Relaxed point defects in ScCuO2 (R-3m)

Each is one defect in a periodic cell, named by the atoms that it adds and removes. Nearby atoms may have rearranged, and its site needn't be the most stable one. Unless it was free, the lattice is the bulk crystal's, which may come from another functional.

N in place of one O atom (Cu32NO63Sc32, charge -1), relaxed in r2SCAN:
128
Lattice="-12.8637 0 0 -6.4318 -11.1403 0 -6.4318 -3.7134 11.3548" pbc="T T T"
Sc -19.296 -11.141 0.006
Sc -16.08 -11.139 0.002
Sc -9.648 -11.139 0.001
Sc -17.687 -8.357 0.002
Sc -14.469 -8.354 0.005
Sc -11.259 -8.354 0.005
Sc -8.042 -8.357 0.002
Sc -12.864 -5.574 0.006
Sc -14.471 -2.786 0.001
Sc -11.258 -2.786 0.002
O -16.084 -9.286 1.02
O -12.864 -9.293 1.023
O -9.645 -9.286 1.02
O -6.432 -9.284 1.017
O -14.48 -6.495 1.024
O -11.249 -6.495 1.024
O -8.038 -6.498 1.015
O -4.826 -6.498 1.015
O -12.864 -3.71 1.02
O -9.647 -3.713 1.015
O -6.432 -3.714 1.019
O -3.218 -3.713 1.014
O -11.256 -0.929 1.017
O -8.04 -0.931 1.015
O -4.825 -0.931 1.014
O -1.609 -0.929 1.017
Cu -16.078 -9.283 2.843
Cu -12.864 -9.287 2.843
Cu -9.65 -9.283 2.843
Cu -6.432 -9.274 2.84
Cu -14.474 -6.498 2.843
Cu -11.254 -6.498 2.844
Cu -8.038 -6.495 2.837
Cu -4.827 -6.495 2.837
Cu -12.864 -3.716 2.843
Cu -9.644 -3.713 2.837
Cu -6.432 -3.714 2.842
Cu -3.221 -3.714 2.836
Cu -11.247 -0.933 2.841
Cu -8.038 -0.933 2.837
Cu -4.826 -0.933 2.836
Cu -1.617 -0.934 2.84
O -20.919 -12.078 4.656
O -17.673 -12.077 4.657
O -14.466 -12.075 4.655
O -11.263 -12.075 4.655
O -19.295 -9.267 4.657
O -16.067 -9.276 4.659
O -12.864 -9.279 4.661
O -9.661 -9.276 4.659
O -17.69 -6.49 4.655
O -14.468 -6.501 4.661
O -11.26 -6.501 4.661
O -8.038 -6.49 4.655
O -16.089 -3.716 4.655
O -12.864 -3.729 4.659
O -9.639 -3.716 4.655
O -6.432 -3.714 4.662
Sc -22.504 -12.993 5.676
Sc -16.088 -12.993 5.676
Sc -12.864 -12.994 5.684
Sc -19.296 -12.949 5.747
Sc -20.862 -10.237 5.747
Sc -17.73 -10.237 5.748
Sc -14.482 -10.212 5.667
Sc -11.247 -10.212 5.667
Sc -19.296 -7.437 5.677
Sc -16.085 -7.436 5.667
Sc -12.864 -7.427 5.682
Sc -9.644 -7.436 5.667
Sc -17.685 -4.644 5.684
Sc -14.467 -4.635 5.667
Sc -11.261 -4.634 5.667
Sc -8.043 -4.644 5.684
O -16.045 -11.151 6.701
O -9.684 -11.152 6.7
N -19.296 -11.141 6.743
O -12.864 -11.138 6.694
O -14.471 -8.355 6.696
O -11.257 -8.356 6.696
O -17.679 -8.321 6.701
O -8.049 -8.32 6.701
O -16.078 -5.572 6.694
O -12.865 -5.572 6.696
O -9.651 -5.572 6.694
O -6.432 -5.567 6.697
O -14.499 -2.811 6.7
O -11.23 -2.811 6.701
O -8.037 -2.788 6.696
O -4.828 -2.788 6.697
Cu -19.296 -11.141 8.531
Cu -16.077 -11.147 8.52
Cu -12.864 -11.14 8.515
Cu -9.652 -11.147 8.519
Cu -14.471 -8.355 8.515
Cu -11.257 -8.355 8.515
Cu -17.691 -8.35 8.52
Cu -8.037 -8.35 8.519
Cu -16.079 -5.571 8.515
Cu -12.864 -5.572 8.515
Cu -9.649 -5.571 8.515
Cu -6.432 -5.57 8.516
Cu -14.479 -2.786 8.519
Cu -11.249 -2.785 8.519
Cu -8.04 -2.786 8.516
Cu -4.824 -2.786 8.516
O -24.121 -13.926 10.34
O -20.904 -13.924 10.343
O -17.687 -13.924 10.343
O -14.471 -13.926 10.339
O -22.51 -11.142 10.343
O -16.081 -11.141 10.344
O -12.864 -11.141 10.339
O -20.902 -8.356 10.344
O -17.689 -8.356 10.344
O -14.472 -8.355 10.337
O -11.256 -8.355 10.337
O -19.296 -5.569 10.34
O -16.08 -5.57 10.339
O -12.864 -5.571 10.337
O -9.648 -5.57 10.339
O -19.296 -11.14 10.374
Sc -16.081 -9.285 11.353
Sc -12.864 -9.283 11.353
Sc -9.647 -9.285 11.352
Sc -14.471 -6.499 11.354
Sc -11.257 -6.499 11.353
Sc -12.864 -3.713 11.352
